Relaxed crystal structures

AgIn23Sb8S48 (Pm), relaxed in HSEsol:
{"group": "Pm", "cell": {"a": 10.718, "b": 15.424, "c": 12.486, "beta": 114.25}, "sites": [["Ag", "1a", 0.9189, 0, 0.1034], ["In", "2c", -0.0159, 0.2627, 0.1327], ["In", "1b", 0.0142, 0.5, 0.128], ["In", "1a", 0.2326, 0, 0.7232], ["In", "2c", 0.21, 0.2493, 0.6971], ["In", "1b", 0.2284, 0.5, 0.7201], ["In", "1a", 0.6284, 0, 0.4762], ["In", "2c", 0.6132, 0.2502, 0.4617], ["In", "1b", 0.6283, 0.5, 0.4981], ["Sb", "1a", 0.4141, 0, 0.0772], ["Sb", "2c", 0.4248, 0.2481, 0.1091], ["Sb", "1b", 0.4042, 0.5, 0.0809], ["S", "1a", 0.0089, 0, 0.733], ["S", "2c", 0.0348, 0.2472, 0.7739], ["S", "1b", 0.0299, 0.5, 0.7715], ["S", "1a", 0.3674, 0, 0.3913], ["S", "2c", 0.3543, 0.2534, 0.4], ["S", "1b", 0.3703, 0.5, 0.4121], ["S", "1a", 0.4755, 0, 0.7424], ["S", "2c", 0.4623, 0.2547, 0.7495], ["S", "1b", 0.4728, 0.5, 0.7464], ["S", "1a", 0.6494, 0, 0.072], ["S", "2c", 0.6373, 0.2509, 0.0797], ["S", "1b", 0.6381, 0.5, 0.0933], ["S", "1a", 0.8288, 0, 0.4245], ["S", "2c", 0.8323, 0.2583, 0.4375], ["S", "1b", 0.8149, 0.5, 0.434], ["S", "1a", 0.8127, 0, 0.8832], ["S", "2c", 0.8435, 0.2464, 0.92], ["S", "1b", 0.8401, 0.5, 0.9212], ["In", "2c", 0.9696, 0.115, 0.8627], ["In", "2c", 0.9807, 0.3736, 0.88], ["In", "2c", 0.7945, 0.1346, 0.3], ["In", "2c", 0.7575, 0.3793, 0.2869], ["In", "2c", 0.3808, 0.1235, 0.5235], ["In", "2c", 0.3889, 0.3737, 0.5459], ["Sb", "2c", 0.586, 0.118, 0.9036], ["Sb", "2c", 0.5783, 0.3721, 0.9065], ["S", "2c", 0.9826, 0.1297, 0.2379], ["S", "2c", 0.9648, 0.3843, 0.2506], ["S", "2c", 0.6424, 0.1276, 0.603], ["S", "2c", 0.6497, 0.3678, 0.6148], ["S", "2c", 0.5437, 0.1311, 0.2594], ["S", "2c", 0.5139, 0.3691, 0.2555], ["S", "2c", 0.359, 0.1176, 0.9135], ["S", "2c", 0.3556, 0.3798, 0.9211], ["S", "2c", 0.1771, 0.1207, 0.5689], ["S", "2c", 0.169, 0.3791, 0.5702], ["S", "2c", 0.1566, 0.0678, 0.0596], ["S", "2c", 0.149, 0.3685, 0.0921]]}

AgIn23Sb8S48 (Pm), relaxed in HSEsol:
{"group": "Pm", "cell": {"a": 10.597, "b": 15.378, "c": 12.654, "beta": 115.05}, "sites": [["In", "1a", 0.053, 0, 0.1589], ["In", "2c", 0.0227, 0.2533, 0.1318], ["In", "1b", 0.0218, 0.5, 0.1283], ["In", "1a", 0.2025, 0, 0.7069], ["In", "2c", 0.216, 0.251, 0.7058], ["In", "1b", 0.2296, 0.5, 0.7168], ["Ag", "1a", 0.5822, 0, 0.4136], ["In", "2c", 0.6009, 0.2668, 0.4318], ["In", "1b", 0.6364, 0.5, 0.4868], ["Sb", "1a", 0.4197, 0, 0.0974], ["Sb", "2c", 0.4201, 0.2482, 0.1025], ["Sb", "1b", 0.4092, 0.5, 0.0763], ["S", "1a", 0.0182, 0, 0.7718], ["S", "2c", 0.0336, 0.2471, 0.7748], ["S", "1b", 0.0278, 0.5, 0.7657], ["S", "1a", 0.3045, 0, 0.3592], ["S", "2c", 0.3578, 0.2528, 0.4135], ["S", "1b", 0.3734, 0.5, 0.4163], ["S", "1a", 0.4584, 0, 0.779], ["S", "2c", 0.472, 0.2463, 0.7649], ["S", "1b", 0.477, 0.5, 0.7427], ["S", "1a", 0.6529, 0, 0.1005], ["S", "2c", 0.647, 0.2571, 0.0885], ["S", "1b", 0.6487, 0.5, 0.0915], ["S", "1a", 0.8336, 0, 0.4448], ["S", "2c", 0.843, 0.2521, 0.4486], ["S", "1b", 0.8455, 0.5, 0.445], ["S", "1a", 0.859, 0, 0.947], ["S", "2c", 0.8429, 0.2506, 0.9234], ["S", "1b", 0.8422, 0.5, 0.9208], ["In", "2c", 0.9879, 0.1241, 0.8918], ["In", "2c", 0.9833, 0.3757, 0.8783], ["In", "2c", 0.8009, 0.1238, 0.3166], ["In", "2c", 0.791, 0.3756, 0.3034], ["In", "2c", 0.3552, 0.1148, 0.508], ["In", "2c", 0.4036, 0.3797, 0.5601], ["Sb", "2c", 0.5896, 0.1213, 0.924], ["Sb", "2c", 0.5931, 0.37, 0.9215], ["S", "2c", 0.9806, 0.1306, 0.2456], ["S", "2c", 0.984, 0.3771, 0.2465], ["S", "2c", 0.6032, 0.0684, 0.6188], ["S", "2c", 0.6615, 0.3658, 0.6088], ["S", "2c", 0.542, 0.137, 0.2636], ["S", "2c", 0.54, 0.3772, 0.2664], ["S", "2c", 0.3653, 0.1244, 0.9431], ["S", "2c", 0.358, 0.3812, 0.9193], ["S", "2c", 0.1625, 0.1237, 0.5698], ["S", "2c", 0.174, 0.3758, 0.5725], ["S", "2c", 0.1719, 0.1301, 0.0957], ["S", "2c", 0.1628, 0.3767, 0.0868]]}

TlIn18Sb5S36 (Pm), relaxed in HSEsol:
{"group": "Pm", "cell": {"a": 10.727, "b": 11.523, "c": 12.682, "beta": 112.97}, "sites": [["In", "1a", 0.015, 0, 0.1283], ["In", "2c", 0.0261, 0.3302, 0.1283], ["In", "1a", 0.2376, 0, 0.7154], ["In", "2c", 0.2216, 0.3363, 0.6983], ["In", "1a", 0.6967, 0, 0.5397], ["In", "2c", 0.6738, 0.3271, 0.5146], ["Tl", "1a", 0.4094, 0, 0.1921], ["Sb", "2c", 0.4575, 0.335, 0.1422], ["S", "1a", 0.0364, 0, 0.7669], ["S", "2c", 0.0612, 0.3343, 0.7885], ["S", "1a", 0.4412, 0, 0.4518], ["S", "2c", 0.4213, 0.3344, 0.4635], ["S", "1a", 0.49, 0, 0.7477], ["S", "2c", 0.4755, 0.3397, 0.7783], ["S", "1a", 0.6878, 0, 0.1074], ["S", "2c", 0.6571, 0.3129, 0.0965], ["S", "1a", 0.8735, 0, 0.4614], ["S", "2c", 0.888, 0.3371, 0.476], ["S", "1a", 0.8478, 0, 0.9256], ["S", "2c", 0.8517, 0.3325, 0.9278], ["In", "1b", 0.991, 0.5, 0.8858], ["In", "2c", 0.9823, 0.1655, 0.8754], ["In", "1b", 0.8331, 0.5, 0.3429], ["In", "2c", 0.8223, 0.1736, 0.3324], ["In", "1b", 0.4502, 0.5, 0.6012], ["In", "2c", 0.4448, 0.1613, 0.5895], ["Sb", "1b", 0.5877, 0.5, 0.9295], ["Sb", "2c", 0.6177, 0.1481, 0.9522], ["S", "1b", 0.9659, 0.5, 0.2295], ["S", "2c", 0.9943, 0.168, 0.2527], ["S", "1b", 0.709, 0.5, 0.6463], ["S", "2c", 0.715, 0.1718, 0.6606], ["S", "1b", 0.5693, 0.5, 0.2759], ["S", "2c", 0.5889, 0.1993, 0.3172], ["S", "1b", 0.3867, 0.5, 0.974], ["S", "2c", 0.3787, 0.0904, 0.9414], ["S", "1b", 0.197, 0.5, 0.5686], ["S", "2c", 0.2013, 0.1644, 0.5784], ["S", "1b", 0.1652, 0.5, 0.093], ["S", "2c", 0.156, 0.1637, 0.0818]]}
